Relaxed surfaces of Tl3PaF8 (Pm-3m)

Miller indices refer to the conventional cell with roughly a = 6.2 Å. A slab's termination, or an adsorbate's site, needn't be the most stable one. Unless it was free, the lattice is the bulk crystal's, which may come from another functional.

A (111) slab (24 F, 3 Pa and 9 Tl atoms), relaxed in r2SCAN:
36
Lattice="8.6864 0 0 4.3432 7.5226 0 0 0 25.248" pbc="T T F"
F 7.175 4.143 7.954
F 10.197 4.143 7.954
F 8.686 6.76 7.954
Pa 8.686 5.015 9.132
Tl 2.045 1.181 9.189
Tl 6.641 1.181 9.189
Tl 4.343 5.161 9.189
F 8.686 2.926 9.822
F 6.877 6.06 9.822
F 10.496 6.06 9.822
F 0 0 10.034
F 4.343 2.508 10.43
F 8.686 5.015 11.347
F 2.534 1.463 11.859
F 6.152 1.463 11.859
F 4.343 4.596 11.859
Pa 4.343 2.508 12.624
Tl 8.686 2.508 12.624
Tl 6.515 6.269 12.624
Tl 10.858 6.269 12.624
F 4.343 0.419 13.389
F 2.534 3.552 13.389
F 6.152 3.552 13.389
F 0 0 13.901
F 4.343 2.508 14.818
F 8.686 5.015 15.214
F 8.686 2.089 15.426
F 6.153 6.478 15.426
F 11.22 6.478 15.426
Pa 0 0 16.116
Tl 6.641 3.834 16.059
Tl 10.731 3.834 16.059
Tl 8.686 7.376 16.059
F 1.511 0.872 17.294
F 7.175 0.872 17.294
F 4.343 5.778 17.294

A (110) slab (48 F, 6 Pa and 18 Tl atoms), relaxed in r2SCAN with the first 28 atoms held:
72
Lattice="8.6864 0 0 0 12.2844 0 0 0 28.5295" pbc="T T F"
Tl 2.172 3.071 12.093
Tl 6.515 3.071 12.093
Tl 2.172 9.213 12.093
Tl 6.515 9.213 12.093
F 0 1.281 12.453
F 0 4.861 12.453
F 0 7.423 12.453
F 0 11.004 12.453
Pa 0 0 14.265
Tl 4.343 0 14.265
F 1.811 1.281 14.265
F 6.875 1.281 14.265
F 1.811 4.861 14.265
F 6.875 4.861 14.265
Pa 0 6.142 14.265
Tl 4.343 6.142 14.265
F 1.811 7.423 14.265
F 6.875 7.423 14.265
F 1.811 11.004 14.265
F 6.875 11.004 14.265
F 0 1.281 16.076
F 0 4.861 16.076
F 0 7.423 16.076
F 0 11.004 16.076
Tl 2.172 3.071 16.436
Tl 6.515 3.071 16.436
Tl 2.172 9.213 16.436
Tl 6.515 9.213 16.436
Tl 4.814 3.071 7.676
Tl 3.872 9.213 7.676
F 3.299 1.187 8.744
F 3.299 4.955 8.744
F 5.387 7.329 8.744
F 5.387 11.098 8.744
F 5.741 1.567 9.453
F 5.741 4.575 9.453
F 2.945 7.709 9.453
F 2.945 10.718 9.453
Tl 0 0 10.144
Tl 0 6.142 10.144
Pa 4.343 0 10.234
Pa 4.343 6.142 10.234
F 2.353 0.359 11.132
F 2.353 5.783 11.132
F 6.333 6.501 11.132
F 6.333 11.925 11.132
F 4.464 1.498 11.871
F 4.464 4.644 11.871
F 4.222 7.64 11.871
F 4.222 10.786 11.871
F 4.464 1.498 16.659
F 4.464 4.644 16.659
F 4.222 7.64 16.659
F 4.222 10.786 16.659
F 2.353 0.359 17.398
F 2.353 5.783 17.398
F 6.333 6.501 17.398
F 6.333 11.925 17.398
Pa 4.343 0 18.295
Pa 4.343 6.142 18.295
Tl 0 0 18.385
Tl 0 6.142 18.385
F 5.741 1.567 19.076
F 5.741 4.575 19.076
F 2.945 7.709 19.076
F 2.945 10.718 19.076
F 3.299 1.187 19.785
F 3.299 4.955 19.785
F 5.387 7.329 19.785
F 5.387 11.098 19.785
Tl 4.814 3.071 20.854
Tl 3.872 9.213 20.854

A (211) slab (40 F, 5 Pa and 15 Tl atoms), relaxed in r2SCAN with the first 20 atoms held:
60
Lattice="8.6864 0 0 0 10.6386 0 0 0 28.0377" pbc="T T F"
F 0 7.832 11.927
F 2.532 0.739 12.557
F 6.154 0.739 12.557
Tl 2.172 3.546 12.765
Tl 6.515 3.546 12.765
F 1.811 6.353 12.973
F 6.875 6.353 12.973
F 4.343 9.899 13.603
F 0 4.874 14.019
Pa 0 7.092 14.019
Tl 4.343 7.092 14.019
F 0 9.311 14.019
F 4.343 4.286 14.435
F 1.811 7.832 15.065
F 6.875 7.832 15.065
Tl 2.172 0 15.273
Tl 6.515 0 15.273
F 2.532 2.807 15.481
F 6.154 2.807 15.481
F 0 6.353 16.11
F 1.313 2.867 7.639
F 6.841 2.784 7.772
Tl 6.312 0.136 7.9
F 8.388 5.248 8.209
F 8.386 1.117 9.023
Pa 8.522 3.327 9.027
Tl 4.202 3.66 9.234
F 4.515 0.917 9.456
F 1.575 4.295 9.957
F 6.803 4.162 10.097
Tl 6.302 6.918 10.441
Tl 2.316 6.98 10.427
F 6.149 9.894 10.406
F 2.666 9.976 10.412
F 4.272 5.51 11
F 8.663 2.63 11.122
Pa 4.359 0.034 11.52
F 4.366 8.433 11.515
Tl 0.064 10.524 11.471
F 4.322 2.277 11.555
F 4.322 1.269 16.483
Pa 4.359 3.512 16.517
F 4.366 5.752 16.523
Tl 0.064 3.66 16.567
F 8.663 0.916 16.916
F 4.272 8.675 17.038
F 2.666 4.208 17.626
F 6.149 4.291 17.632
Tl 2.316 7.205 17.611
Tl 6.302 7.267 17.597
F 6.803 10.022 17.94
F 1.575 9.89 18.08
F 4.515 2.629 18.582
Tl 4.202 10.525 18.803
Pa 8.522 0.219 19.011
F 8.386 2.429 19.014
F 8.388 8.936 19.828
Tl 6.312 3.41 20.137
F 6.841 0.762 20.266
F 1.313 0.68 20.399

A (100) slab (16 F, 2 Pa and 6 Tl atoms), relaxed in r2SCAN:
24
Lattice="6.1422 0 0 0 6.1422 0 0 0 27.7844" pbc="T T F"
Tl 3.071 0 8.117
F 1.319 1.254 9.544
F 4.823 1.254 9.544
F 1.319 4.888 9.544
F 4.823 4.888 9.544
Pa 0 0 10.82
Tl 3.071 3.071 10.814
F 1.277 1.279 12.102
F 4.865 1.279 12.102
F 1.277 4.863 12.102
F 4.865 4.863 12.102
Tl 3.071 0 13.901
Tl 0 3.071 13.883
F 1.279 1.277 15.683
F 4.863 1.277 15.683
F 1.279 4.865 15.683
F 4.863 4.865 15.683
Pa 0 0 16.964
Tl 3.071 3.071 16.97
F 1.254 1.319 18.24
F 4.888 1.319 18.24
F 1.254 4.823 18.24
F 4.888 4.823 18.24
Tl 0 3.071 19.667
